Relaxed surfaces of LiMgSb (F-43m)

Miller indices refer to the conventional cell with roughly a = 6.6 Å. A slab's termination, or an adsorbate's site, needn't be the most stable one. Unless it was free, the lattice is the bulk crystal's, which may come from another functional.

A (111) slab (4 Li, 4 Mg and 4 Sb atoms), relaxed in r2SCAN+rVV10 with the first 6 atoms held:
12
Lattice="4.6752 0 0 -2.3376 4.0489 0 0 0 27.6806" pbc="T T F"
Mg 2.338 1.35 10.977
Sb 0 0 11.932
Li 0 2.699 12.886
Mg 0 0 14.795
Sb 0 2.699 15.749
Li 2.338 1.35 16.703
Mg 0 2.699 7.445
Sb 2.338 1.35 7.982
Li 0 0 9.18
Mg 0 2.699 18.68
Sb 2.338 1.35 19.569
Li 0 0 20.397

A (110) slab (7 Li, 7 Mg and 7 Sb atoms), relaxed in r2SCAN+rVV10:
21
Lattice="4.6752 0 0 0 6.6118 0 0 0 28.3457" pbc="T T F"
Li 0 0.038 7.131
Sb 2.338 1.614 7.057
Mg 0 2.987 7.552
Mg 2.338 0.093 9.444
Li 2.338 3.335 9.506
Sb 0 5.012 9.482
Li 0 0.042 11.841
Sb 2.338 1.681 11.842
Mg 0 3.333 11.835
Mg 2.338 0.035 14.173
Li 2.338 3.333 14.173
Sb 0 4.989 14.173
Li 0 0.042 16.504
Sb 2.338 1.681 16.504
Mg 0 3.333 16.511
Li 2.338 3.335 18.84
Mg 2.338 0.093 18.902
Sb 0 5.012 18.864
Mg 0 2.987 20.794
Li 0 0.038 21.215
Sb 2.338 1.614 21.288

A (331) slab (10 Li, 10 Mg and 10 Sb atoms), relaxed in r2SCAN+rVV10 with the first 12 atoms held:
30
Lattice="4.6752 0 0 2.3376 10.1895 0 0 0 28.7301" pbc="T T F"
Mg 4.675 4.29 11.711
Sb 2.338 2.681 12.09
Li 4.675 1.073 12.469
Mg 2.338 8.044 13.227
Sb 4.675 6.435 13.607
Li 2.338 4.827 13.986
Mg 2.338 1.609 14.744
Sb 0 0 15.123
Li 4.675 8.581 15.503
Mg 4.675 5.363 16.261
Sb 2.338 3.754 16.64
Li 4.675 2.145 17.02
Sb 2.338 1.534 7.409
Mg 4.675 3.014 7.472
Li 4.675 0.055 7.875
Sb 4.675 5.356 8.987
Mg 2.338 6.79 9.087
Li 2.338 3.636 9.44
Mg 2.338 0.609 10.107
Sb 2.338 9.146 10.506
Li 4.675 7.583 11.044
Mg 2.338 9.15 17.838
Sb 4.675 7.521 18.157
Li 2.337 5.867 18.562
Mg 2.338 2.691 19.334
Sb 4.675 1.059 19.687
Li 4.675 9.806 19.942
Mg 4.675 5.969 20.527
Sb 2.337 4.752 21.289
Li 4.675 3.108 21.588

A (211) slab (20 Li, 20 Mg and 20 Sb atoms), relaxed in r2SCAN+rVV10 with the first 18 atoms held:
60
Lattice="9.3505 0 0 4.6752 11.452 0 0 0 27.8163" pbc="T T F"
Mg 4.675 1.909 12.559
Mg 9.35 1.909 12.559
Li 4.675 7.635 12.559
Li 9.35 7.635 12.559
Sb 4.675 10.498 12.559
Sb 9.35 10.498 12.559
Li 2.338 0 13.908
Li 7.013 0 13.908
Sb 2.338 2.863 13.908
Sb 7.013 2.863 13.908
Mg 2.338 5.726 13.908
Mg 7.013 5.726 13.908
Li 4.675 3.817 15.258
Li 9.35 3.817 15.258
Sb 4.675 6.68 15.258
Sb 9.35 6.68 15.258
Mg 4.675 9.543 15.258
Mg 9.35 9.543 15.258
Sb 9.35 6.665 7.044
Li 9.35 4.091 7.243
Mg 9.35 9.346 7.497
Li 7.118 7.612 8.404
Li 11.583 7.612 8.404
Sb 6.973 10.403 8.417
Sb 11.728 10.403 8.417
Mg 2.357 1.583 9
Mg 6.993 1.583 9
Mg 9.35 5.845 9.695
Li 4.675 11.107 9.669
Sb 4.675 2.865 9.84
Sb 9.35 2.88 9.776
Li 9.35 11.248 9.821
Mg 4.675 5.557 10.334
Mg 7.022 9.592 11.134
Mg 11.679 9.592 11.134
Li 2.249 3.853 11.242
Li 7.102 3.853 11.242
Sb 7.026 6.697 11.194
Sb 11.675 6.697 11.194
Mg 2.395 1.956 16.629
Mg 6.955 1.956 16.629
Sb 7.039 10.521 16.637
Sb 11.662 10.521 16.637
Li 7.005 7.532 16.654
Li 11.696 7.532 16.654
Li 9.35 0.034 17.697
Li 4.675 0.147 17.817
Sb 4.675 2.872 18.011
Sb 9.35 2.954 18.022
Mg 4.675 5.809 17.987
Mg 9.35 5.973 18.122
Li 2.432 4.008 19.115
Li 6.919 4.008 19.115
Mg 6.534 9.359 19.169
Mg 12.167 9.359 19.169
Sb 6.987 6.678 19.404
Sb 11.714 6.678 19.404
Mg 9.35 1.38 20.222
Li 4.675 7.383 20.806
Sb 4.675 10.325 20.99
